Relaxed point defects in MgGeAg2Se4 (P-42m)

Each is one defect in a periodic cell, named by the atoms that it adds and removes. Nearby atoms may have rearranged, and its site needn't be the most stable one. Unless it was free, the lattice is the bulk crystal's, which may come from another functional.

One Ge vacancy (Ag16Ge7Mg8Se32), relaxed in r2SCAN+rVV10:
63
Lattice="0 0 12.2323 0 -11.5402 -6.1162 11.5402 0 6.1162" pbc="T T T"
Ag 2.371 -11.398 -3.082
Ag 0.142 -9.169 -3.082
Se 4.19 -9.96 -1.522
Se 1.58 -7.35 -1.522
Mg 5.737 -11.507 -0.147
Mg 0.033 -5.803 -0.147
Ge 2.885 -8.655 -0.003
Mg 0.032 -11.508 0.141
Mg 5.738 -5.802 0.141
Se 7.335 -10.089 1.32
Se 1.451 -4.206 1.32
Se 1.58 -9.96 1.515
Se 10.127 -7.467 1.532
Se 4.19 -7.35 1.515
Se 4.074 -1.413 1.532
Ag 3.397 -11.398 3.077
Ag 5.628 -9.167 3.077
Ag 0.142 -8.144 3.077
Ag 2.373 -5.912 3.077
Ag 8.655 -5.903 3.055
Ag 5.637 -2.885 3.055
Se 7.183 -7.466 4.579
Se 4.075 -4.357 4.579
Se 10.014 -4.244 4.606
Se 7.296 -1.526 4.606
Se 9.975 -10.09 4.79
Se 1.45 -1.566 4.79
Se 4.154 -9.924 4.976
Se 1.616 -7.387 4.976
Mg 0.059 -11.482 6.039
Mg 5.712 -5.829 6.039
Ge 8.655 -2.885 6.039
Ge 8.591 -8.655 6.113
Ge 2.885 -2.949 6.113
Mg 5.712 -11.482 6.189
Mg 0.058 -5.828 6.189
Se 1.617 -9.923 7.25
Se 4.153 -7.387 7.25
Se 9.976 -7.221 7.436
Se 7.279 -4.261 7.421
Se 4.319 -1.564 7.436
Se 10.031 -1.509 7.421
Se 7.183 -9.844 7.648
Se 1.697 -4.357 7.648
Ag 8.655 -11.407 9.171
Ag 5.628 -8.141 9.151
Ag 3.399 -5.912 9.151
Ag 8.657 -5.698 9.171
Ag 0.133 -2.885 9.171
Ag 5.842 -2.884 9.171
Ag 11.468 -2.886 9.171
Ag 8.654 -0.072 9.171
Se 10.127 -9.845 10.695
Se 1.695 -1.413 10.695
Se 7.336 -7.22 10.906
Se 10.031 -4.261 10.922
Se 4.32 -4.205 10.906
Se 7.279 -1.509 10.922
Ge 8.72 -8.655 12.229
Ge 2.885 -2.821 12.229
Ge 8.655 -2.885 12.304
Se 7.296 -4.244 13.737
Se 10.014 -1.526 13.737
